Relaxed crystal structures

BaCu3Te3 (P63/m), relaxed in r2SCAN+rVV10:
{"group": "P6_3/m", "cell": {"a": 9.962, "c": 4.497}, "sites": [["Ba", "2c", "1/3", "2/3", 0.25], ["Cu", "6h", 0.4191, 0.0558, 0.25], ["Te", "6h", 0.3834, 0.2986, 0.25]]}

BaCu2Sb4 (Fddd), relaxed in r2SCAN+rVV10:
{"group": "Fddd", "origin": 2, "cell": {"a": 6.39, "b": 11.025, "c": 22.656}, "sites": [["Ba", "8a", 0.125, 0.125, 0.125], ["Cu", "16g", 0.125, 0.125, 0.4934], ["Sb", "32h", 0.0621, 0.3017, 0.5656]]}

Ba4Cu4Sn19 (I-43m), relaxed in r2SCAN+rVV10:
{"group": "I-43m", "cell": {"a": 11.676}, "sites": [["Ba", "8c", 0.1798, 0.1798, 0.1798], ["Cu", "8c", 0.3718, 0.3718, 0.3718], ["Sn", "2a", 0, 0, 0], ["Sn", "12d", 0.25, 0.5, 0], ["Sn", "24g", 0.411, 0.411, 0.1624]]}

Ba3Cu3Ge20 (Pm-3n), relaxed in r2SCAN+rVV10:
{"group": "Pm-3n", "cell": {"a": 10.56}, "sites": [["Ba", "6d", 0.25, 0.5, 0], ["Cu", "6c", 0.25, 0, 0.5], ["Ge", "16i", 0.1818, 0.1818, 0.1818], ["Ge", "24k", 0, 0.3152, 0.119]]}

Ba4Cu7Sn19 (I-43m), relaxed in r2SCAN+rVV10:
{"group": "I-43m", "cell": {"a": 11.872}, "sites": [["Ba", "8c", 0.1696, 0.1696, 0.1696], ["Cu", "8c", 0.3748, 0.3748, 0.3748], ["Cu", "6b", 0, 0.5, 0.5], ["Sn", "2a", 0, 0, 0], ["Sn", "12d", 0.25, 0.5, 0], ["Sn", "24g", 0.4013, 0.4013, 0.167]]}

BaPr2Cu2 (Cmmm), relaxed in r2SCAN+rVV10:
{"group": "Cmmm", "cell": {"a": 4.396, "b": 17.809, "c": 3.903}, "sites": [["Ba", "2a", 0, 0, 0], ["Cu", "4i", 0, 0.2107, 0], ["Pr", "4j", 0, 0.3346, 0.5]]}

BaPr4Cu4 (Immm), relaxed in r2SCAN+rVV10:
{"group": "Immm", "cell": {"a": 4.475, "b": 28.165, "c": 3.909}, "sites": [["Ba", "2a", 0, 0, 0], ["Cu", "4g", 0, 0.1292, 0], ["Cu", "4h", 0, 0.3222, 0.5], ["Pr", "4g", 0, 0.3987, 0], ["Pr", "4h", 0, 0.208, 0.5]]}

BaPr3Cu4 (Pmmm), relaxed in r2SCAN+rVV10:
{"group": "Pmmm", "cell": {"a": 4.204, "b": 13.085, "c": 3.86}, "sites": [["Ba", "1a", 0, 0, 0], ["Cu", "2m", 0, 0.3055, 0], ["Cu", "2o", 0.5, 0.4066, 0], ["Pr", "2p", 0.5, 0.2352, 0.5], ["Pr", "1g", 0, 0.5, 0.5]]}

Ba2Pr3Cu4 (Immm), relaxed in r2SCAN+rVV10:
{"group": "Immm", "cell": {"a": 4.207, "b": 32.955, "c": 3.928}, "sites": [["Ba", "4h", 0, 0.1965, 0.5], ["Cu", "4h", 0, 0.0768, 0.5], ["Cu", "4g", 0, 0.4632, 0], ["Pr", "4h", 0, 0.3963, 0.5], ["Pr", "2a", 0, 0, 0]]}

BaPr3Cu4 (R-3m), relaxed in r2SCAN+rVV10:
{"group": "R-3m", "cell": {"a": 4.245, "c": 42.046}, "sites": [["Ba", "3a", 0, 0, 0], ["Pr", "3b", 0, 0, 0.5], ["Pr", "6c", 0, 0, 0.4131], ["Cu", "6c", 0, 0, 0.1209], ["Cu", "6c", 0, 0, 0.2121]]}

BaPr3Cu4 (P-6m2), relaxed in r2SCAN+rVV10:
{"group": "P-6m2", "cell": {"a": 4.246, "c": 14.097}, "sites": [["Ba", "1a", 0, 0, 0], ["Pr", "1d", "1/3", "2/3", 0.5], ["Pr", "2h", "1/3", "2/3", 0.2405], ["Cu", "2g", 0, 0, 0.3635], ["Cu", "2i", "2/3", "1/3", 0.3647]]}

BaPr3Cu4 (P3m1), relaxed in r2SCAN+rVV10:
{"group": "P3m1", "cell": {"a": 4.256, "c": 13.974}, "sites": [["Ba", "1b", "1/3", "2/3", 0], ["Cu", "1a", 0, 0, 0.1596], ["Cu", "1c", "2/3", "1/3", 0.1619], ["Pr", "1b", "1/3", "2/3", 0.2849], ["Pr", "1c", "2/3", "1/3", 0.488], ["Cu", "1a", 0, 0, 0.6153], ["Cu", "1b", "1/3", "2/3", 0.6145], ["Pr", "1c", "2/3", "1/3", 0.7399]]}
